Relaxed surfaces of ZnB2Be3Li2O8 (P-4)

Miller indices refer to the conventional cell with roughly a = 4.0 Å, c = 7.6 Å. A slab's termination, or an adsorbate's site, needn't be the most stable one. Unless it was free, the lattice is the bulk crystal's, which may come from another functional.

A (102) slab (8 B, 12 Be, 8 Li, 32 O and 4 Zn atoms), relaxed in r2SCAN with the first 30 atoms held:
64
Lattice="3.9975 0 0 0 10.9668 0 0 0 24.0269" pbc="T T F"
O 0.809 7.54 9.848
Li 1.999 8.96 9.916
B 1.999 0.767 9.95
O 1.284 2.071 9.993
Be 1.999 3.546 9.991
Be 1.999 6.25 9.95
O 0.989 4.83 10.176
O 3.189 6.067 11.231
O 2.713 0.727 11.254
O 3.008 3.65 11.283
B 0 4.793 11.319
Be 0 7.497 11.278
Zn 0 10.277 11.319
Li 0 2.083 11.352
O 2.92 8.708 11.524
O 1.077 7.667 12.503
O 0.809 4.625 12.585
Be 1.999 0.632 12.727
Be 1.999 3.336 12.687
Li 1.999 6.046 12.653
B 1.999 8.819 12.687
O 1.284 10.123 12.729
O 0.989 1.915 12.912
O 3.008 0.736 14.019
O 3.189 3.153 13.967
Be 0 4.583 14.015
O 2.713 8.78 13.991
B 0 1.879 14.055
Zn 0 7.362 14.055
Li 0 10.136 14.089
Li 1.984 0.794 6.996
O 1.282 2.581 6.997
O 1.369 4.981 7.121
O 1.002 10.268 7.227
B 1.825 3.732 7.456
Be 1.849 6.369 7.493
O 0.939 7.616 7.457
Be 1.763 9.018 7.516
Zn 0.05 2.153 8.443
O 2.766 3.673 8.523
Li 0.01 4.998 8.519
O 3.152 8.905 8.466
Be 0.05 10.388 8.472
O 2.976 6.508 8.58
B 3.952 7.665 8.582
O 2.94 0.651 8.753
O 1.085 10.581 9.795
O 2.911 5.792 14.26
O 0.841 1.698 15.321
O 1.068 4.747 15.305
Be 1.953 0.472 15.385
Li 2.024 3.162 15.548
B 2.012 5.904 15.493
O 1.271 7.222 15.504
Be 2.011 8.634 15.488
O 1.03 10.043 15.667
B 3.802 10.024 16.364
O 3.13 0.256 16.581
Be 3.83 1.651 16.554
O 3.181 8.856 16.583
Zn 3.883 4.437 16.815
O 2.698 5.879 16.756
Li 3.959 7.229 16.932
O 3.125 2.806 17.094

A (102) slab (8 B, 12 Be, 8 Li, 32 O and 4 Zn atoms), relaxed in r2SCAN with the first 32 atoms held:
64
Lattice="3.9975 0 0 0 10.9668 0 0 0 23.9502" pbc="T T F"
O 2.713 3.641 9.79
O 3.008 6.565 9.819
O 3.189 8.982 9.766
Be 0 10.411 9.814
Zn 0 2.224 9.854
Li 0 4.998 9.888
B 0 7.707 9.854
O 2.92 0.656 10.06
O 1.077 10.581 11.038
O 0.809 7.54 11.12
B 1.999 0.767 11.222
Be 1.999 6.25 11.222
Li 1.999 8.96 11.188
O 1.284 2.071 11.265
Be 1.999 3.546 11.262
O 0.989 4.83 11.448
O 2.713 0.727 12.526
O 3.189 6.067 12.503
Li 0 2.083 12.624
O 3.008 3.65 12.555
B 0 4.793 12.59
Be 0 7.497 12.55
Zn 0 10.277 12.59
O 2.92 8.708 12.796
O 1.077 7.667 13.774
O 0.809 4.625 13.857
Li 1.999 6.046 13.925
Be 1.999 0.632 13.999
Be 1.999 3.336 13.959
B 1.999 8.819 13.959
O 1.284 10.123 14.001
O 0.989 1.915 14.184
O 3.476 0.892 7.049
O 2.739 6.665 7.042
Li 3.945 7.989 6.996
Zn 3.871 5.251 7.163
O 2.93 9.543 7.236
Be 3.904 2.333 7.327
O 2.961 3.554 7.308
B 3.762 10.587 7.47
Li 1.979 0.893 8.288
O 1.116 2.53 8.287
B 2.011 3.705 8.447
O 1.289 4.98 8.433
Be 2.034 6.504 8.442
O 0.824 10.428 8.409
Be 1.995 9.079 8.5
O 0.978 7.751 8.689
O 2.764 8.745 15.234
O 3.001 0.764 15.296
O 3.151 3.186 15.267
Be 3.989 4.538 15.337
B 3.996 1.91 15.366
Zn 0.046 7.374 15.383
O 2.935 5.823 15.56
Li 3.989 10.189 15.57
B 1.819 5.942 16.397
Be 1.778 0.54 16.456
O 0.791 1.757 16.557
O 1.054 4.84 16.554
Be 1.91 8.764 16.556
Li 1.924 3.197 16.787
O 1.426 7.226 16.819
O 1.39 10.103 16.904

A (110) slab (8 B, 12 Be, 8 Li, 32 O and 4 Zn atoms), relaxed in r2SCAN with the first 24 atoms held:
64
Lattice="5.6533 0 0 0 7.5067 0 0 0 25.6406" pbc="T T F"
O 2.68 0.923 11.16
O 5.526 4.562 11.274
Be 1.413 1.932 11.416
Li 4.24 1.923 11.416
Li 1.413 5.583 11.416
Be 4.24 5.575 11.416
O 2.954 4.562 11.558
O 0.146 0.923 11.673
O 1.555 2.945 12.702
O 4.496 6.583 12.683
B 0 0 12.83
Zn 2.827 0 12.83
Be 0 3.753 12.83
B 2.827 3.753 12.83
O 4.098 2.945 12.957
O 1.157 6.583 12.976
O 5.507 0.923 13.987
O 2.699 4.562 14.101
Li 1.413 1.923 14.243
Be 4.24 1.932 14.243
Be 1.413 5.575 14.243
Li 4.24 5.583 14.243
O 0.128 4.562 14.385
O 2.973 0.923 14.5
O 4.449 6.715 6.838
O 1.078 6.568 7.227
Zn 2.773 7.266 7.326
B 5.56 7.292 7.35
Li 4.274 5.089 8.038
O 5.534 1.007 8.091
Li 1.538 2.606 8.36
O 2.667 4.433 8.585
Be 1.446 5.389 8.641
O 2.963 0.995 8.777
Be 4.307 1.758 8.786
O 0.135 4.593 8.867
O 4.418 2.884 9.835
O 1.687 6.629 9.793
B 2.83 0.015 10.004
B 0.03 3.765 10.017
Be 2.834 3.772 10
Zn 0.038 7.495 9.986
O 4 6.651 10.11
O 1.259 2.905 10.16
O 4.381 2.95 15.469
Be 2.814 3.652 15.508
O 1.615 6.618 15.54
B 0.016 3.702 15.57
B 2.779 0.033 15.743
O 1.319 2.936 15.729
Zn 5.633 0.275 15.851
O 4.037 6.623 15.93
Be 4.214 5.326 16.734
O 2.601 0.82 16.914
O 5.523 4.488 16.869
Be 1.478 1.888 17.124
O 2.934 4.535 17.064
Li 1.399 5.571 17.068
O 0.003 1.464 17.402
Be 5.482 3.056 17.901
Li 3.965 1.245 18.08
B 2.893 3.542 18.109
O 1.656 3.014 18.362
O 4.061 3.11 18.637

A (112) slab (10 B, 15 Be, 10 Li, 40 O and 5 Zn atoms), relaxed in r2SCAN with the first 32 atoms held:
80
Lattice="5.6533 0 0 0 9.3974 0 0 0 25.266" pbc="T T F"
O 2.68 2.637 11.44
O 4.496 0.245 11.546
O 2.699 7.175 11.462
O 4.382 5.025 11.63
O 0.128 7.004 11.689
O 1.157 0.069 11.78
O 0.146 2.329 11.85
O 1.271 4.871 11.834
B 0 0.895 12.218
Zn 2.827 0.895 12.218
Li 4.24 3.282 12.246
B 0 5.594 12.218
Be 2.827 5.594 12.218
Be 1.413 7.899 12.185
Li 4.24 7.906 12.19
Be 1.413 3.288 12.251
O 5.507 0.937 13.698
O 5.526 5.474 13.72
O 1.67 7.942 13.804
O 1.555 3.324 13.888
O 2.954 5.304 13.947
O 3.984 7.766 14.038
O 2.973 0.628 14.108
O 4.098 3.171 14.092
Li 1.413 6.205 14.448
Be 4.24 6.199 14.443
Li 1.413 1.581 14.504
Be 4.24 1.588 14.509
Be 0 3.893 14.476
B 2.827 3.893 14.476
Zn 0 8.592 14.476
B 2.827 8.592 14.476
Li 4.505 5.657 6.071
Li 5.266 2.215 6.308
O 4.539 3.82 6.771
O 1.154 3.3 7.18
O 0.357 5.647 7.166
O 2.96 6.184 7.167
O 4.786 8.127 7.188
O 0.344 0.794 7.329
Zn 2.858 4.166 7.546
B 0.03 4.303 7.559
Be 1.558 6.368 7.785
Be 1.205 1.926 7.906
Be 4.038 7.001 7.919
B 5.443 9.055 7.892
O 5.505 4.328 9.075
O 1.522 6.774 9.339
O 5.532 8.877 9.303
O 1.643 1.962 9.353
O 3.947 1.766 9.508
O 2.967 4.032 9.523
O 4.141 6.595 9.49
O 2.952 8.691 9.609
Li 1.448 0.22 9.923
Be 4.244 4.973 9.918
Be 4.17 0.225 9.961
B 2.836 2.605 9.955
Zn 5.569 2.621 9.966
Li 1.403 4.968 9.967
Be 0.015 7.309 9.983
B 2.783 7.375 10.01
O 4.631 6.233 15.931
O 0.1 3.719 16.028
O 2.627 3.842 15.963
O 2.76 8.507 15.98
O 4.269 1.806 16.218
Be 2.746 2.3 16.487
Be 1.321 4.553 16.478
O 0.202 8.34 16.481
Be 1.496 9.251 16.534
O 1.596 1.352 16.579
B 4.94 2.932 16.862
O 1.232 6.042 16.871
B 5.492 6.876 16.888
Zn 3.059 6.764 16.999
Li 4.324 9.389 16.957
O 4.671 3.267 18.098
O 4.747 6.858 18.119
Li 4.821 5.025 18.592
